Relaxed structures from a DFT study of gaseous Zn(iPr)2; name: diisopropylzinc

They can include metastable forms and fragments. An ion may have rearranged or come apart. Learned potentials proposed many of the starting structures.

The neutral form of Zn(iPr)2 (6 C, 14 H and 1 Zn atoms, singlet), relaxed in ωB97X-D3(BJ):
21
pbc="F F F"
Zn 0.087 0.359 0.245
C -0.963 2.074 -1.859
C -1.411 1.302 -0.608
C -2.576 0.356 -0.936
H -1.805 2.63 -2.315
H -0.571 1.398 -2.638
H -0.171 2.809 -1.637
H -1.774 2.04 0.132
H -2.279 -0.423 -1.661
H -3.427 0.901 -1.387
H -2.96 -0.163 -0.041
C 2.286 -1.548 0.122
C 1.584 -0.588 1.095
C 1.146 -1.325 2.37
H 3.147 -2.053 0.601
H 2.67 -1.031 -0.774
H 1.606 -2.345 -0.227
H 2.316 0.188 1.389
H 0.398 -2.108 2.153
H 0.698 -0.644 3.115
H 2 -1.828 2.862

The cation of Zn(iPr)2 (6 C, 14 H and 1 Zn atoms, charge +1, doublet), relaxed in ωB97X-D3(BJ):
21
pbc="F F F"
Zn 0.093 0.379 0.259
C -0.918 2.032 -1.897
C -1.486 1.367 -0.664
C -2.578 0.342 -0.873
H -1.726 2.63 -2.362
H -0.586 1.305 -2.654
H -0.096 2.728 -1.674
H -1.702 2.075 0.155
H -2.296 -0.434 -1.601
H -3.459 0.867 -1.291
H -2.907 -0.136 0.062
C 2.302 -1.492 0.085
C 1.66 -0.642 1.159
C 1.078 -1.366 2.353
H 3.19 -1.984 0.528
H 2.659 -0.906 -0.775
H 1.639 -2.296 -0.271
H 2.261 0.24 1.434
H 0.377 -2.164 2.063
H 0.586 -0.691 3.069
H 1.912 -1.854 2.893

The anion of Zn(iPr)2 (6 C, 14 H and 1 Zn atoms, charge -1, doublet), relaxed in ωB97X-D3(BJ):
21
pbc="F F F"
Zn -0.321 0.325 0.94
C -2.427 2.058 -0.447
C -1.232 1.14 -0.703
C -1.612 0.01 -1.669
H -2.156 2.908 0.203
H -3.242 1.519 0.07
H -2.859 2.475 -1.385
H -0.433 1.741 -1.186
H -2.045 0.383 -2.625
H -0.745 -0.623 -1.929
H -2.373 -0.661 -1.225
C 2.229 -0.632 -0.134
C 1.171 -1.078 0.884
C 1.823 -1.449 2.215
H 2.728 0.302 0.187
H 1.789 -0.431 -1.128
H 3.037 -1.384 -0.279
H 0.675 -1.985 0.478
H 2.3 -0.569 2.686
H 1.082 -1.824 2.941
H 2.612 -2.226 2.106
